Relaxed structures: amorphous SiO2/HfO2 with an oxide layer of 50% Mo and 50% Sr

Each slab has the added oxide between SiO2 below and HfO2 above. Learned potentials melted, quenched and relaxed it. DFT then relaxed only its middle, for up to 12 steps.

A slab (Hf24Mo4O112Si24Sr4), relaxed in r2SCAN:
168
Lattice="10.5 0 0 0 10.5 0 0 0 30" pbc="T T F"
O 4.05 3.231 5.332
O 6.595 4.036 5.404
O 1.349 4.02 5.584
O 7.47 6.649 5.595
O 6.12 1.372 5.741
O 5.039 7.69 5.75
O 3.249 5.728 5.814
Si 5.555 2.891 5.916
O 9.084 4.483 6.003
O 6.96 9.418 5.951
Si 2.902 4.169 6.064
Si 7.578 5.099 6.168
Si 6.583 7.89 6.231
O 8.576 0.774 6.423
Si 0.034 3.964 6.569
Si 3.808 7.034 6.579
Si 7.029 0.372 6.677
O 2.605 8.134 6.688
O 0.534 10.145 6.92
O 0.008 2.388 6.956
Si 9.966 0.881 7.233
O 5.448 2.96 7.523
Si 1.488 8.949 7.574
O 2.979 3.756 7.655
O 6.995 5.216 7.704
O 0.316 5.029 7.76
O 6.71 7.757 7.855
O 4.504 6.445 7.952
O 0.514 7.755 8.13
O 6.599 0.377 8.302
Si 6.077 6.374 8.422
Si 4.164 3.02 8.48
O 2.411 9.719 8.66
O 9.461 0.794 8.762
Si 0.559 6.25 8.771
O 3.743 1.508 8.888
O 9.749 3.182 9.528
Si 2.622 0.553 9.568
O 1.275 1.439 9.734
O 4.899 3.804 9.716
O 9.627 5.828 9.722
O 1.749 6.274 9.847
Si 6.5 0.115 9.878
Si 10.185 1.678 9.894
O 6.065 6.665 10.017
O 5.433 9.41 10.062
Si 9.15 4.419 10.389
O 6.244 1.62 10.521
O 3.65 7.597 10.543
O 7.524 4.036 10.615
Si 6.086 3.233 10.69
Si 5.217 7.91 10.694
O 7.802 10.055 10.668
O 3.143 0.243 11.073
Si 2.289 7.048 11.334
O 9.692 1.228 11.363
O 2.443 3.765 11.395
O 1.397 8.418 11.608
O 10.01 4.157 11.785
Si 8.723 0.03 11.89
O 5.202 3.401 12.109
Si 1.058 4.412 12.181
O 1.276 5.986 12.223
O 5.633 7.995 12.264
O 9.603 9.328 12.473
Si 2.944 0.124 12.654
Mo 3.514 3.325 12.898
O 3.266 6.993 12.884
Si 0.631 9.017 12.911
O 7.228 5.786 13.034
O 1.405 0.005 13.144
O 7.814 0.632 13.114
O 3.435 1.573 13.349
Si 4.453 7.991 13.375
O 3.858 9.54 13.39
O 1.58 3.778 13.595
O 8.114 3.136 13.754
O 3.985 4.24 14.279
Mo 8.033 4.95 14.275
O 0.789 8.321 14.327
O 9.604 5.665 14.484
Mo 8.241 1.471 14.728
Sr 1.748 6.178 14.795
O 4.904 7.62 14.867
O 9.364 0.267 15.28
O 6.854 1.464 15.723
O 9.495 2.717 15.805
O 7.05 5.005 15.802
Sr 1.223 10.109 15.957
Sr 5.114 3.563 16.468
O 0.6 4.868 16.518
O 1.639 2.09 16.662
Hf 4.588 7.414 16.846
O 3.641 5.667 16.875
O 3.078 8.688 16.916
Mo 0.279 3.237 16.953
O 6.338 7.618 18.017
Sr 7.898 5.441 18.155
O 9.46 3.222 18.377
O 6.613 3.307 18.408
O 1.354 0.069 18.522
O 9.102 0.114 18.613
O 6.604 0.151 18.625
O 3.898 3.491 18.611
O 1.405 3.649 18.632
O 1.441 7.099 18.593
O 9.152 7.436 18.573
O 3.849 0.206 18.697
Hf 2.67 5.431 18.893
O 3.919 7.184 18.865
Hf 7.834 8.942 18.946
Hf 2.577 1.813 19.021
Hf 7.769 1.774 19.028
Hf 2.579 8.893 18.98
O 6.332 5.418 20.035
Hf 10.47 0.091 20.137
Hf 5.311 3.629 20.114
Hf 10.46 7.102 20.089
Hf 5.223 0.123 20.179
Hf 10.488 3.704 20.235
Hf 5.353 7.113 20.238
O 1.112 1.843 20.379
O 1.189 5.377 20.371
O 6.425 8.824 20.413
O 1.079 8.864 20.389
O 6.384 1.871 20.503
O 9.182 5.303 20.509
O 3.84 1.879 20.631
O 9.075 1.913 20.61
O 3.857 5.307 20.58
O 9.06 8.937 20.63
O 3.856 8.956 20.63
O 5.004 0.128 22.285
O 10.253 0.129 22.278
O 5.002 3.624 22.285
O 10.251 3.626 22.28
O 4.999 7.122 22.279
O 10.249 7.124 22.273
O 2.474 0.127 22.479
O 7.721 0.123 22.475
O 2.471 3.625 22.479
O 7.72 3.623 22.478
O 2.468 7.125 22.468
O 7.719 7.124 22.468
Hf 3.588 1.877 22.769
Hf 8.837 1.874 22.762
Hf 3.585 5.377 22.763
Hf 8.835 5.375 22.757
Hf 3.585 8.874 22.76
Hf 8.835 8.874 22.755
Hf 0.999 0.124 23.866
Hf 6.25 0.121 23.869
Hf 0.996 3.625 23.868
Hf 6.249 3.623 23.87
Hf 0.996 7.124 23.86
Hf 6.248 7.122 23.863
O 4.951 1.877 24.249
O 10.2 1.877 24.24
O 4.949 5.377 24.24
O 10.198 5.38 24.236
O 4.951 8.873 24.235
O 10.2 8.876 24.23
O 2.142 1.875 24.293
O 7.394 1.871 24.289
O 2.141 5.377 24.287
O 7.393 5.375 24.285
O 2.143 8.872 24.285
O 7.394 8.87 24.285

A slab (Hf24Mo4O112Si24Sr4), relaxed in r2SCAN:
168
Lattice="10.5 0 0 0 10.5 0 0 0 30" pbc="T T F"
O 5.556 5.339 5.288
O 2.915 6.08 5.315
O 3.831 10.454 5.328
O 4.749 7.971 5.409
O 6.627 9.704 5.432
O 1.243 9.675 5.563
O 7.293 3.114 5.841
Si 4.431 6.442 5.794
O 9.223 9.119 5.831
O 1.045 4.351 5.949
O 0.517 7.113 5.947
Si 5.069 9.499 5.868
Si 2.395 0.167 6.126
O 1.891 1.73 6.181
Si 1.555 5.878 6.205
O 9.864 2.401 6.252
Si 6.113 4.17 6.287
Si 0.204 8.68 6.339
Si 7.862 9.688 6.509
Si 0.844 2.901 6.685
Si 8.362 2.306 6.818
O 4.822 3.277 6.759
O 8.015 0.734 6.997
O 4.457 6.346 7.408
O 5.171 9.845 7.467
O 6.718 4.893 7.626
O 2.683 10.059 7.613
O 7.599 8.615 7.724
O 1.917 5.953 7.786
O 0.293 8.938 7.946
Si 4.509 2.993 8.339
O 8.348 3.036 8.289
O 0.941 3.118 8.299
Si 4.021 10.445 8.448
O 3.85 1.557 8.538
Si 3.371 5.82 8.471
Si 7.117 3.914 8.869
O 3.652 4.265 8.888
O 5.856 2.977 9.278
Si 7.701 8.6 9.36
Si 0.168 8.829 9.519
O 3.461 6.665 9.842
Si 0.668 3.099 9.892
O 0.611 7.33 9.867
O 9.135 9.131 9.891
O 3.894 9.802 9.893
O 7.537 7.123 9.993
O 6.654 9.641 10.015
O 7.579 4.635 10.23
O 1.015 9.983 10.239
O 9.732 2.486 10.336
O 0.891 4.632 10.339
O 1.7 2.064 10.635
Si 0.599 6.112 10.929
Si 7.998 6.012 11.103
Si 1.278 0.646 11.33
O 7.768 1.004 11.537
O 9.58 6.085 11.467
Si 3.41 6.685 11.489
Si 3.885 9.811 11.507
Si 6.796 10.178 11.563
Si 9.14 1.905 11.753
O 1.83 6.468 11.926
O 5.237 0.103 11.963
O 3.87 8.242 11.979
O 2.597 0.106 12.122
Sr 5.982 3.787 12.1
O 10.4 0.862 12.219
O 4.409 5.688 12.187
O 7.215 5.874 12.469
O 7.285 9.069 12.571
O 8.734 3.092 12.7
Sr 5.8 7.323 13.754
Sr 8.982 9.546 14.184
O 10.244 7.552 14.441
O 6.321 3.541 14.455
Sr 8.807 3.918 14.882
O 9.204 1.452 14.99
O 3.819 2.346 15.31
O 0.458 5.141 15.549
O 4.57 5.41 15.458
O 7.14 8.476 15.504
Mo 5.065 3.764 15.711
Mo 0.27 6.822 15.933
O 1.236 2.09 16.07
O 0.415 10.129 16.131
Mo 10.059 1.27 16.502
Si 2.787 1.99 16.555
O 1.693 7.734 16.608
O 9.417 6.958 17.086
O 2.98 0.508 17.233
O 5.98 3.688 17.151
Hf 7.046 9.239 17.244
O 5.652 0.033 17.26
O 8.681 0.084 17.285
O 9.49 2.863 17.278
O 3.226 3.185 17.56
Hf 1.514 9.477 17.751
O 0.546 0.842 18.566
O 2.41 5.966 18.799
O 5.599 8.426 18.791
Hf 4.46 0.045 18.863
O 8.019 5.282 18.899
O 0.106 8.659 18.892
O 3.084 8.937 18.929
O 0.101 5.196 19.013
O 8.113 8.652 18.964
O 5.535 1.871 19.085
Hf 9.185 3.631 19.24
O 4.996 5.282 19.196
Hf 9.344 6.9 19.281
O 8.488 1.702 19.353
Hf 4.142 3.343 19.361
Hf 9.362 10.332 19.433
Hf 3.999 7.113 19.455
O 3.124 1.434 19.812
Mo 1.554 5.535 20.368
Hf 1.301 1.708 20.548
O 2.418 3.854 20.473
Hf 6.632 5.255 20.513
Hf 6.858 1.72 20.595
Hf 6.734 8.663 20.589
O 7.779 3.583 20.741
O 10.488 3.239 20.789
O 7.887 6.934 20.773
O 5.324 10.324 20.786
O 0.096 6.664 20.934
O 7.862 10.354 20.851
O 0.121 0.153 20.998
O 5.322 3.468 21.048
O 2.718 6.748 21.027
O 5.326 7.053 21.009
O 6.512 1.69 22.649
O 1.262 1.69 22.651
O 1.264 5.19 22.653
O 6.513 5.191 22.65
O 1.266 8.685 22.655
O 6.514 8.688 22.651
O 3.986 1.698 22.844
O 9.235 1.689 22.843
O 3.984 5.2 22.846
O 9.236 5.193 22.847
O 3.986 8.695 22.846
O 9.238 8.689 22.846
Hf 5.101 3.449 23.132
Hf 10.351 3.441 23.133
Hf 5.103 6.947 23.135
Hf 10.355 6.941 23.138
Hf 5.101 10.446 23.132
Hf 10.352 10.44 23.133
Hf 2.515 1.696 24.234
Hf 7.763 1.689 24.233
Hf 2.515 5.197 24.238
Hf 7.766 5.19 24.235
Hf 2.518 8.694 24.239
Hf 7.767 8.689 24.235
O 1.219 3.446 24.608
O 6.469 3.444 24.607
O 1.224 6.941 24.614
O 6.474 6.942 24.609
O 1.22 10.446 24.608
O 6.468 10.444 24.607
O 3.662 3.448 24.659
O 8.911 3.438 24.656
O 3.667 6.948 24.665
O 8.916 6.942 24.663
O 3.662 10.447 24.657
O 8.911 10.44 24.657

A slab (Hf24Mo4O112Si24Sr4), relaxed in r2SCAN:
168
Lattice="10.5 0 0 0 10.5 0 0 0 30" pbc="T T F"
O 7.792 6.409 5.362
O 9.318 0.576 5.475
O 6.5 4.325 5.514
O 5.131 6.697 5.47
O 0.735 9.336 5.499
O 4.4 3.028 5.552
O 9.634 3.344 5.645
O 1.735 3.892 5.737
O 7.236 1.981 5.8
O 2.828 7.731 5.759
Si 6.416 5.857 5.936
O 10.344 5.91 5.853
Si 8.843 1.992 6.135
Si 5.953 2.95 6.116
O 9.013 8.357 6.115
Si 9.833 9.723 6.211
Si 0.259 4.372 6.256
Si 9.035 6.769 6.317
Si 2.049 9.017 6.356
Si 3.193 3.701 6.465
O 2.794 10.474 6.464
Si 3.943 6.858 6.572
O 3.531 5.275 6.946
O 3.059 2.506 7.587
O 6.294 5.914 7.565
O 9.304 1.963 7.704
O 5.747 2.725 7.705
Si 2.815 0.906 7.817
O 4.352 7.884 7.808
O 1.593 8.544 7.839
O 9.842 10.011 7.811
O 0.318 4.396 7.883
O 8.743 6.346 7.89
Si 10.226 0.905 8.538
O 1.346 0.961 8.508
O 3.918 0.04 8.702
Si 7.461 5.685 8.668
O 7.516 4.09 8.985
Si 4.204 8.956 9.041
Si 6.254 3.052 9.174
O 1.228 6.494 9.209
Si 0.862 4.957 9.378
Si 1.529 8.048 9.356
O 5.618 8.973 9.77
O 4.889 3.574 9.872
O 6.924 6.486 9.915
O 6.82 1.769 9.964
O 2.989 8.395 9.983
O 9.873 0.982 10.111
O 2.328 4.415 10.075
O 0.34 8.738 10.176
O 10.08 4.858 10.428
O 8.148 8.859 10.444
Si 3.818 4.311 10.833
Si 6.628 8.965 11.009
Si 9.575 8.591 11.163
O 4.814 5.548 11.372
Si 6.32 6.202 11.385
Si 6.947 1.396 11.536
Si 9.855 0.918 11.743
Si 9.312 5.493 11.771
O 9.568 7.101 11.778
O 6.487 10.369 11.798
O 7.596 5.333 12
O 6.249 7.708 11.989
O 8.421 1.628 12.122
O 3.5 3.359 12.151
O 9.726 9.816 12.236
O 5.94 2.416 12.322
O 3.636 0.594 12.509
O 0.5 1.527 12.625
O 2.168 5.901 12.878
O 9.818 4.775 13.075
Mo 4.312 1.948 13.187
Sr 1.247 3.563 13.557
O 1.836 8.741 13.733
Mo 2.288 7.099 14.16
O 5.658 1.011 14.366
O 7.845 7.521 14.541
O 3.456 2.368 14.728
Sr 8.077 5.045 14.667
O 3.86 7.063 14.788
Sr 0.286 10.31 14.808
O 8.413 1.913 15.367
O 0.859 2.141 15.534
O 1.014 6.585 15.472
Mo 6.612 1.873 15.629
O 6.202 3.588 15.584
O 10.057 4.53 16.228
Mo 7.782 7.891 16.24
O 2.232 4.444 16.525
O 9.388 8.661 16.488
Si 0.886 5.395 16.572
O 6.455 9.085 16.552
Hf 2.512 2.224 16.65
O 7.534 6.211 16.832
Hf 9.823 2.505 16.92
O 2.593 0.339 17.09
O 9.935 0.568 17.221
O 6.092 1.277 17.152
Sr 6.214 4.446 18.083
O 1.031 5.954 18.102
O 1.053 2.788 18.159
O 3.845 2.943 18.186
O 8.282 2.932 18.175
O 4.323 8.385 18.431
O 4.224 5.665 18.46
O 7.901 8.269 18.487
O 0.912 8.814 18.62
Hf 6.12 9.517 18.603
Hf 9.506 9.69 18.599
Hf 2.608 4.678 18.723
Hf 2.8 9.74 18.808
O 7.615 0.251 19.138
O 4.705 0.296 19.226
O 9.898 0.772 19.893
O 2.409 0.833 19.993
Hf 4.229 2.028 19.99
Hf 8.084 2.034 19.961
O 6.271 6.015 19.988
O 9.622 6.085 19.976
Hf 4.402 7.045 19.98
Hf 0.782 7.207 19.973
Hf 0.82 2.097 20.099
Hf 7.947 7.071 20.125
O 2.487 6.054 20.232
O 6.132 2.846 20.256
O 6.096 8.556 20.438
O 2.613 3.385 20.451
O 2.714 8.546 20.51
O 9.602 8.595 20.493
O 9.658 3.245 20.552
O 0.883 2.134 22.145
O 4.38 2.135 22.145
O 7.881 2.136 22.146
O 0.883 7.386 22.137
O 4.383 7.387 22.137
O 7.884 7.387 22.138
O 0.883 4.661 22.335
O 4.38 4.661 22.332
O 7.881 4.663 22.334
O 0.882 9.913 22.334
O 4.388 9.914 22.334
O 7.886 9.915 22.331
Hf 2.631 3.544 22.627
Hf 6.13 3.547 22.624
Hf 9.631 3.546 22.626
Hf 2.635 8.798 22.617
Hf 6.136 8.798 22.618
Hf 9.633 8.797 22.62
Hf 0.883 0.881 23.728
Hf 4.385 0.881 23.727
Hf 7.885 0.882 23.728
Hf 0.884 6.134 23.722
Hf 4.382 6.134 23.72
Hf 7.883 6.134 23.722
O 2.631 2.174 24.103
O 6.128 2.179 24.1
O 9.635 2.177 24.1
O 6.13 4.989 24.146
O 9.632 4.986 24.149
O 2.631 7.427 24.09
O 6.133 7.429 24.092
O 9.636 7.427 24.094
O 2.636 10.232 24.147
O 6.138 10.235 24.149
O 2.633 4.984 24.152
O 9.631 10.233 24.152

A slab (Hf24Mo4O112Si24Sr4), relaxed in r2SCAN:
168
Lattice="10.5 0 0 0 10.5 0 0 0 30" pbc="T T F"
O 3.676 7.601 5.235
O 5.307 5.463 5.45
O 3.082 10.198 5.369
O 2.122 2.226 5.531
O 2.661 4.949 5.525
O 0.123 4.007 5.726
O 5.762 9.239 5.742
Si 3.829 6.07 5.832
Si 4.127 9.036 5.914
O 0.396 0.261 5.959
O 7.866 4.524 5.984
O 7.292 7.121 5.975
O 8.358 9.813 6.038
Si 1.979 0.696 6.107
O 8.884 2.026 6.085
Si 1.704 3.715 6.088
Si 6.698 5.622 6.331
Si 9.169 3.607 6.409
Si 7.172 8.71 6.407
Si 9.377 0.523 6.537
O 3.804 6.419 7.415
O 4.008 9.13 7.53
O 2.336 0.606 7.702
O 1.901 3.538 7.691
O 6.119 5.39 7.883
O 9.402 3.874 7.994
O 7.287 8.563 8.041
O 9.405 0.626 8.164
O 8.967 6.445 8.278
Si 3.455 10.267 8.526
Si 4.685 5.792 8.606
Si 9.754 5.168 8.899
O 4.608 0.813 9.049
O 0.86 5.498 8.951
Si 8.414 7.812 8.952
Si 2.052 4.374 9.08
O 3.67 4.64 9.104
O 9.708 8.774 9.206
Si 9.58 10.361 9.578
O 4.955 6.773 9.833
O 2.825 9.457 9.76
O 7.684 7.466 10.338
O 9.238 4.91 10.417
O 0.289 0.485 10.493
Si 4.826 1.262 10.591
O 1.841 3.828 10.614
O 8.275 10.398 10.568
O 6.339 1.742 10.87
O 3.935 2.538 10.935
Si 3.234 9.365 11.322
Si 4.557 6.631 11.403
O 4.414 10.477 11.526
Si 3.143 3.77 11.614
O 3.861 5.226 11.667
O 3.669 7.901 11.787
Si 7.386 7.322 11.891
Si 8.969 4.742 12.019
Si 0.643 0.147 12.07
O 1.886 9.629 12.136
O 7.721 3.642 12.162
O 5.933 6.733 12.238
Si 8.3 10.158 12.18
Si 6.876 2.282 12.301
O 8.4 6.247 12.567
O 7.507 8.79 12.613
O 9.821 9.856 12.625
O 7.808 1.048 12.891
O 10.108 4.34 12.998
O 1.022 1.269 13.154
O 3.106 3.421 13.193
O 5.626 2.518 13.283
Si 4.186 2.546 14.039
O 3.512 1.076 14.173
O 2.355 6.155 14.405
Sr 9.836 2.654 14.587
Mo 1.891 0.348 14.901
O 2.188 9.199 14.925
Sr 8.37 7.039 15.164
O 0.179 0.443 15.395
O 4.489 3.072 15.542
O 1.336 3.851 15.524
Mo 1.636 5.533 15.801
O 5.848 7.571 15.787
O 7.729 9.566 15.861
O 7.73 1.987 16.148
O 7.802 4.716 16.196
O 0.032 6.446 16.151
O 5.074 10.473 16.164
Mo 6.194 9.148 16.533
O 2.4 0.959 16.618
Sr 5.295 5.22 16.693
Hf 4.178 1.727 17.11
O 2.905 5.687 17.111
O 9.873 3.002 17.307
Mo 7.993 3.254 17.283
O 8.296 7.665 17.622
Sr 0.049 0.121 17.777
O 6.31 3.332 18.085
Hf 10.001 6.729 18.197
O 3.731 3.28 18.282
O 6.004 8.979 18.349
O 0.776 8.235 18.497
O 0.792 5.215 18.613
O 5.01 1.008 18.739
O 8.72 5.015 18.801
Hf 2.707 4.878 19.135
O 4.887 5.384 19.065
O 8.416 2.463 19.176
O 8.636 10.232 19.176
O 1.832 0.087 19.436
Hf 10.207 3.507 19.396
Hf 7.698 8.5 19.453
O 1.676 3.154 19.768
Hf 5.235 3.206 19.94
O 9.235 7.28 20.062
O 2.919 6.881 20.151
Hf 1.652 8.697 20.24
O 6.653 7.059 20.514
Hf 5.035 0.217 20.57
Hf 8.336 1.023 20.63
O 10.263 1.769 20.71
Hf 8.254 5.614 20.677
Hf 1.786 1.437 20.842
O 6.446 1.78 20.795
Hf 4.784 6.306 20.781
O 3.788 1.831 20.858
O 3.735 4.446 20.992
O 6.601 4.443 21.046
O 6.854 9.739 21.026
O 9.943 4.496 21.106
O 3.471 9.463 21.097
O 0.098 9.391 21.175
O 1.581 0.386 22.74
O 5.081 0.389 22.735
O 8.572 0.388 22.737
O 1.583 5.638 22.745
O 5.085 5.64 22.747
O 8.574 5.639 22.748
O 1.586 3.109 22.934
O 5.082 3.112 22.939
O 8.581 3.112 22.936
O 1.584 8.359 22.936
O 5.087 8.358 22.939
O 8.583 8.358 22.936
Hf 3.334 4.225 23.227
Hf 6.832 4.229 23.23
Hf 10.334 4.225 23.226
Hf 3.336 9.473 23.22
Hf 6.834 9.474 23.22
Hf 10.333 9.473 23.222
Hf 1.583 1.636 24.323
Hf 5.082 1.634 24.323
Hf 8.58 1.638 24.323
Hf 1.585 6.888 24.328
Hf 5.086 6.887 24.333
Hf 8.583 6.889 24.332
O 3.335 0.339 24.693
O 6.829 0.341 24.695
O 10.326 0.341 24.693
O 10.334 2.782 24.746
O 3.334 5.591 24.702
O 6.831 5.592 24.71
O 10.335 5.591 24.7
O 3.331 2.781 24.753
O 6.832 2.783 24.753
O 3.334 8.033 24.751
O 6.836 8.036 24.755
O 10.334 8.034 24.751

A slab (Hf24Mo4O112Si24Sr4), relaxed in r2SCAN:
168
Lattice="10.5 0 0 0 10.5 0 0 0 30" pbc="T T F"
O 2.317 4.683 5.232
O 4.77 3.497 5.425
O 10.159 4.002 5.394
O 4.715 6.122 5.503
O 7.372 3.883 5.784
Si 3.841 4.795 5.824
O 1.594 2.268 6.006
Si 1.159 3.825 6.021
O 6.919 7.622 6.036
O 6.469 1.469 6.258
Si 6.066 3.047 6.309
Si 8.874 3.632 6.346
O 2.811 0.039 6.378
O 8.157 9.908 6.379
Si 5.41 7.195 6.513
O 8.982 2.022 6.639
O 4.389 8.449 6.581
O 9.612 7.793 6.793
Si 7.846 0.887 6.935
Si 8.081 8.376 6.92
Si 2.26 1.358 7.155
Si 3.17 9.232 7.272
O 3.602 4.779 7.424
O 1.856 8.238 7.438
O 1.033 4.197 7.607
O 8.996 4.578 7.669
O 5.712 3.369 7.88
Si 0.318 7.854 7.914
O 3.384 2.216 7.967
O 5.585 6.609 8.028
O 1.217 0.791 8.257
Si 4.162 3.597 8.366
O 7.768 0.681 8.521
Si 10.361 4.846 8.521
O 7.567 8.204 8.48
O 3.718 9.927 8.648
O 0.245 6.421 8.687
O 10.392 9.069 8.89
Si 6.37 7.439 9.175
Si 0.705 10.328 9.502
O 5.579 0.767 9.895
Si 7.133 1.183 9.898
O 9.978 4.192 9.948
O 7.534 2.782 9.956
O 4.151 3.889 9.966
O 5.479 8.509 9.956
Si 4.659 9.918 9.988
O 7.104 6.407 10.152
O 1.771 9.596 10.434
O 10.276 0.648 10.523
Si 8.723 3.548 10.737
O 7.815 0.522 11.204
Si 4.041 4.574 11.438
O 2.676 5.437 11.397
O 3.983 9.937 11.44
Si 6.892 5.844 11.624
O 7.954 4.604 11.723
Si 9.307 0.9 11.79
O 9.364 2.567 11.838
O 5.332 5.53 11.768
O 0.221 6.426 11.913
Si 2.473 9.506 11.912
O 2.46 7.882 12.279
Si 1.833 6.427 12.358
O 4.03 3.597 12.737
O 7.586 6.836 12.733
O 1.833 10.328 13.064
Mo 9.384 6.474 13.214
O 9.365 0.537 13.32
O 1.734 5.785 13.848
Sr 8.137 2.793 13.978
O 9.446 5.016 14.102
O 9.861 7.758 14.197
Si 4.595 3.828 14.271
O 6.165 4.004 14.385
O 5.985 9.267 14.38
Sr 0.431 10.149 14.917
O 3.975 5.204 14.982
O 3.996 2.651 15.222
Si 2.376 5.372 15.285
O 1.862 3.933 15.909
Mo 6.443 9.394 15.996
O 8.105 8.79 16.141
O 2.158 0.964 16.34
O 8.325 3.265 16.284
O 6.609 0.674 16.444
O 1.957 6.425 16.39
O 2.908 8.935 16.418
Sr 6.656 5.2 16.592
O 8.802 6.039 16.578
O 0.283 8.474 16.721
Mo 2.893 2.414 16.776
O 5.468 8.228 16.966
O 9.882 0.769 17.084
Hf 8.175 1.73 17.358
Sr 10.358 4.375 17.43
Mo 1.898 8.081 17.445
Hf 9.08 7.613 17.619
O 4.321 2.112 17.79
O 1.853 2.801 18.372
O 0.173 6.621 18.55
O 7.313 7.104 18.584
O 2.974 7.185 18.698
O 6.848 2.418 18.788
O 1.543 9.585 18.797
O 9.429 2.476 18.903
O 4.194 9.872 18.907
O 9.366 9.375 18.954
O 6.699 9.872 19.011
Hf 10.432 0.551 19.095
Hf 5.374 8.194 19.117
Hf 5.384 1.005 19.304
O 5.228 6.24 19.702
O 8.872 4.864 20.037
Hf 2.422 2.892 20.413
O 3.659 4.328 20.391
Hf 7.244 6.123 20.433
Hf 2.775 9.842 20.396
O 3.728 1.268 20.45
Hf 7.998 2.754 20.452
Hf 10.419 6.257 20.463
Hf 8.062 9.484 20.5
O 9.02 0.79 20.614
Hf 3.326 6.323 20.568
O 8.943 7.542 20.734
O 1.244 0.918 20.773
O 3.986 8.231 20.813
O 1.085 4.527 20.917
O 6.493 1.093 20.983
O 6.619 4.269 21.006
O 1.364 7.641 20.955
O 6.518 8.079 20.96
O 2.489 2.681 22.587
O 7.74 2.678 22.59
O 2.485 6.188 22.585
O 7.737 6.177 22.589
O 2.491 9.68 22.583
O 7.742 9.673 22.591
O 5.216 2.68 22.784
O 10.464 2.681 22.779
O 5.211 6.18 22.781
O 10.46 6.182 22.778
O 5.216 9.679 22.783
O 10.465 9.68 22.778
Hf 1.081 0.931 23.068
Hf 6.332 0.929 23.076
Hf 1.078 4.433 23.069
Hf 6.328 4.431 23.075
Hf 1.081 7.931 23.067
Hf 6.33 7.929 23.074
Hf 3.744 2.679 24.171
Hf 8.996 2.678 24.172
Hf 3.741 6.181 24.169
Hf 8.994 6.179 24.171
Hf 3.744 9.678 24.168
Hf 8.999 9.677 24.17
O 2.453 0.932 24.54
O 7.705 0.931 24.546
O 2.449 4.435 24.54
O 7.703 4.431 24.545
O 2.452 7.936 24.541
O 7.703 7.928 24.547
O 4.893 0.929 24.597
O 10.145 0.928 24.591
O 4.89 4.43 24.597
O 10.143 4.43 24.594
O 4.892 7.927 24.596
O 10.145 7.93 24.594
